Relaxed structures: Fm-3m CaF2(111) on C2/m Zn2V2O7(110)

4 cells of CaF2(111) on 2 of Zn2V2O7(110), with [1-21] along [1-12]; the film is strained by +4.8% and −2.2% in the plane and −1.0% along its normal. The learned potential PET-MAD placed the film on the substrate, for up to three pairs of terminations. DFT then relaxed up to 6 Å on each side of the interface, with the rest of the substrate held and the rest of the film rigid, and the same atoms of each slab alone.

The strained slab of Fm-3m CaF2(111) alone (24 Ca and 48 F atoms), relaxed in r2SCAN+rVV10:
72
Lattice="4.1871 5.263 0 -5.7481 5.263 0 0 0 30.24" pbc="T T F"
F -0.276 2.832 6.584
F 3.254 4.146 6.582
F -3.15 5.464 6.583
F 0.379 6.778 6.585
Ca 1.849 2.423 7.376
Ca -1.027 5.053 7.377
Ca 2.502 6.37 7.378
Ca -0.372 9.003 7.378
F 0.464 0.651 8.154
F -2.41 3.285 8.153
F 1.122 4.6 8.154
F -1.752 7.231 8.155
F 1.796 2.459 9.691
F -1.076 5.09 9.692
F 2.452 6.407 9.693
F -0.42 9.036 9.693
Ca 0.408 0.704 10.464
Ca -2.467 3.333 10.463
Ca 1.065 4.647 10.463
Ca -1.809 7.28 10.463
F -0.321 2.891 11.235
F 3.209 4.207 11.234
F -3.195 5.523 11.234
F 0.335 6.838 11.234
F 0.36 0.742 12.8
F -2.514 3.373 12.8
F 1.017 4.689 12.8
F -1.857 7.32 12.8
Ca -0.364 2.924 13.569
Ca 3.167 4.24 13.569
Ca -3.238 5.556 13.569
Ca 0.293 6.872 13.569
F 1.785 2.477 14.339
F -1.089 5.109 14.339
F 2.441 6.424 14.339
F -0.433 9.056 14.339
F -0.379 2.934 15.903
F 3.152 4.25 15.903
F -3.253 5.566 15.903
F 0.278 6.882 15.903
Ca 1.771 2.486 16.672
Ca -1.103 5.117 16.672
Ca 2.427 6.433 16.672
Ca -0.447 9.065 16.672
F 0.389 0.723 17.441
F -2.485 3.354 17.441
F 1.046 4.67 17.441
F -1.828 7.301 17.441
F 1.728 2.519 19.008
F -1.146 5.151 19.008
F 2.385 6.466 19.008
F -0.489 9.098 19.008
Ca 0.343 0.76 19.779
Ca -2.531 3.392 19.779
Ca 0.999 4.708 19.779
Ca -1.875 7.339 19.779
F -0.391 2.953 20.55
F 3.14 4.268 20.55
F -3.265 5.584 20.55
F 0.266 6.9 20.55
F 0.285 0.811 22.088
F -2.589 3.442 22.088
F 0.941 4.758 22.088
F -1.933 7.389 22.088
Ca -0.441 2.994 22.865
Ca 3.09 4.31 22.865
Ca -3.315 5.625 22.865
Ca 0.216 6.941 22.865
F 1.684 2.578 23.658
F -1.19 5.21 23.658
F 2.34 6.526 23.658
F -0.534 9.157 23.658
